Relaxed point defects in GaAl2P3 (Cc)

Each is one defect in a periodic cell, named by the atoms that it adds and removes. Nearby atoms may have rearranged, and its site needn't be the most stable one. Unless it was free, the lattice is the bulk crystal's, which may come from another functional.

S in place of one P atom (Al16Ga8P23S, charge -1), loosely relaxed in r2SCAN:
48
Lattice="-5.5861 -5.8031 6.3175 -5.5861 5.8031 6.3175 -7.817 -5.8031 -6.3188" pbc="T T T"
Ga -8.919 -6.777 -3.114
Al -8.923 -2.906 -3.128
P -10.065 -4.841 -2.372
P -6.684 -2.915 -2.374
Ga -10.026 -4.838 -0.008
Al -6.687 -2.917 0.003
Al -10.037 -0.972 0.016
Al -3.297 -0.91 -0.032
P -11.183 -6.772 0.774
P -7.819 -4.835 0.802
P -11.178 -2.902 0.786
P -4.456 -2.867 0.762
P -7.816 -0.971 0.777
P -1.102 -1.025 0.865
Ga -11.164 -6.783 3.144
Al -14.518 -4.835 3.147
Al -4.45 -2.905 3.131
Al -7.794 -4.831 3.213
Al -11.165 -2.899 3.151
Ga -7.809 -0.971 3.15
Al -11.123 0.972 3.158
Al -4.488 0.972 3.151
P -8.942 -6.783 3.915
P -12.284 -4.842 3.936
P -5.53 -4.841 3.886
P -8.947 -2.881 3.917
P -12.255 -0.953 3.945
P -5.575 -0.976 3.946
P -8.91 0.967 3.94
P -15.626 -6.767 3.978
P -15.642 -2.912 3.975
P -5.58 2.919 3.951
Ga -6.735 -4.842 5.923
Ga -12.289 -4.837 6.321
Al -8.879 -2.956 6.287
Al -15.623 -2.901 6.334
Al -12.275 -0.951 6.32
Al -5.599 -0.97 6.318
Ga -8.955 0.965 6.326
Al -5.596 2.909 6.323
S -16.659 -4.836 7.147
P -10.08 -4.833 7.112
P -13.402 -2.897 7.097
P -10.044 -1.004 7.076
P -6.715 0.969 7.095
P -6.682 -2.844 7.175
Ga -10.023 -0.965 9.448
Al -13.394 -2.896 9.467

S in place of one P atom (Al16Ga8P23S, atomic moments summing to 0.2 μB), relaxed in r2SCAN:
48
Lattice="-5.5861 -5.8031 6.3175 -5.5861 5.8031 6.3175 -7.817 -5.8031 -6.3188" pbc="T T T"
Ga -8.949 -6.777 -3.139
Al -8.951 -2.9 -3.148
P -10.071 -4.839 -2.384
P -6.715 -2.901 -2.396
Al -10.02 -8.66 -0.014
Ga -10.05 -4.837 -0.021
Al -6.719 -2.91 -0.014
Al -10.021 -1.015 -0.022
Al -3.364 -0.967 -0.017
P -11.196 -6.771 0.78
P -7.833 -4.836 0.78
P -11.191 -2.9 0.784
P -4.484 -2.905 0.777
P -7.826 -0.966 0.78
P -1.153 -0.995 0.802
Al -14.526 -4.834 3.147
Al -4.483 -2.903 3.146
Al -4.488 0.969 3.142
Ga -11.171 -6.765 3.153
Al -7.833 -4.831 3.157
Al -11.178 -2.909 3.153
Ga -7.821 -0.974 3.156
Al -11.16 0.974 3.186
P -15.657 -6.757 3.945
P -8.939 -6.769 3.937
P -12.298 -4.839 3.942
P -5.604 -4.836 3.935
P -8.953 -2.898 3.938
P -12.289 -0.96 3.923
P -5.591 -0.967 3.943
P -8.94 0.965 3.921
P -5.598 2.905 3.942
P -15.664 -2.914 3.95
Ga -12.29 -4.839 6.32
Ga -5.756 -4.847 6.283
Al -8.947 -2.904 6.301
Al -12.303 -0.96 6.306
Al -5.607 -0.966 6.312
Ga -8.944 0.967 6.307
Al -5.602 2.899 6.312
S -16.705 -4.835 7.11
P -10.061 -4.836 7.093
P -13.412 -2.905 7.097
P -6.733 -2.883 7.114
P -10.069 -0.964 7.092
P -6.715 0.969 7.102
Al -13.409 -2.899 9.467
Ga -10.069 -0.965 9.464

S in place of one P atom (Al32Ga16P47S, charge +1), relaxed in r2SCAN:
96
Lattice="13.4032 0 0.0013 -4.4707 0 12.6357 4.4663 -11.6062 6.3185" pbc="T T T"
P 5.586 -0.954 0.8
P 12.287 -0.98 0.804
Al 5.584 -4.836 3.162
Al 12.279 -4.836 3.17
Al 2.241 -2.91 3.172
Al 8.935 -2.904 3.165
Ga 5.591 -0.977 3.171
Ga 12.274 -0.959 3.178
P 7.818 -4.841 3.949
P 1.117 -0.967 3.939
P 4.462 -6.767 3.951
P 11.168 -6.774 3.957
P 14.514 -4.833 3.954
P 4.471 -2.904 3.957
P 11.168 -2.898 3.955
P 7.818 -0.973 3.96
Ga 4.332 -10.642 6.268
Ga 11.18 -10.641 6.307
Al 7.848 -8.665 6.308
Al 14.51 -8.704 6.315
Al 4.459 -6.756 6.312
Al 11.164 -6.769 6.323
Ga 1.111 -4.836 6.322
Ga 7.825 -4.847 6.315
Al 4.466 -2.906 6.325
Al 11.169 -2.902 6.324
Al 1.118 -0.962 6.324
Al 7.808 -0.974 6.328
S 6.706 -10.638 7.12
P 13.403 -10.637 7.119
P 3.353 -8.694 7.122
P 10.051 -8.719 7.121
P 6.69 -6.786 7.117
P 13.401 -6.773 7.113
P 3.343 -4.836 7.119
P 10.052 -4.838 7.115
P -0.001 -2.895 7.111
P 6.699 -2.918 7.112
P 3.352 -0.97 7.107
P 10.047 -0.969 7.108
Al 6.709 -10.641 9.535
Al 13.388 -10.64 9.488
Al 3.339 -8.71 9.497
Al 10.057 -8.694 9.492
Ga 6.707 -6.76 9.489
Ga 13.401 -6.766 9.482
Al 3.342 -4.838 9.486
Al 10.05 -4.838 9.481
Al 0.002 -2.899 9.483
Al 6.697 -2.908 9.479
Ga 3.351 -0.968 9.476
Ga 10.047 -0.983 9.471
P 8.944 -10.639 10.261
P 15.623 -10.639 10.276
P 5.585 -8.706 10.255
P 12.286 -8.7 10.276
P 2.229 -6.773 10.275
P 8.935 -6.768 10.277
P 5.577 -4.839 10.271
P 12.284 -4.83 10.266
P 2.233 -2.898 10.271
P 8.931 -2.906 10.268
P -1.128 -0.953 10.279
P 5.583 -0.972 10.268
Ga 2.228 -10.641 12.644
Ga 8.928 -10.64 12.645
Al 5.587 -8.708 12.641
Al 12.28 -8.695 12.644
Al 2.226 -6.767 12.643
Al 8.928 -6.763 12.646
Ga -1.113 -4.83 12.631
Ga 5.577 -4.84 12.64
Al 2.231 -2.901 12.636
Al 8.93 -2.914 12.63
Al -1.092 -1.004 12.629
Al 5.568 -0.966 12.634
P 4.463 -10.637 13.427
P 11.166 -10.637 13.428
P 1.111 -8.704 13.428
P 7.818 -8.702 13.428
P 4.463 -6.777 13.427
P 11.164 -6.755 13.428
P 1.114 -4.83 13.431
P 7.809 -4.832 13.438
P -2.245 -2.886 13.437
P 4.465 -2.9 13.432
Al 4.474 -10.64 15.793
Al 11.149 -10.64 15.796
Al 1.111 -8.688 15.79
Al 7.818 -8.703 15.797
Ga 4.469 -6.77 15.799
Ga 11.163 -6.761 15.795
P 6.703 -10.639 16.58
P 13.41 -10.639 16.568
P 3.34 -8.72 16.593
P 10.052 -8.699 16.585
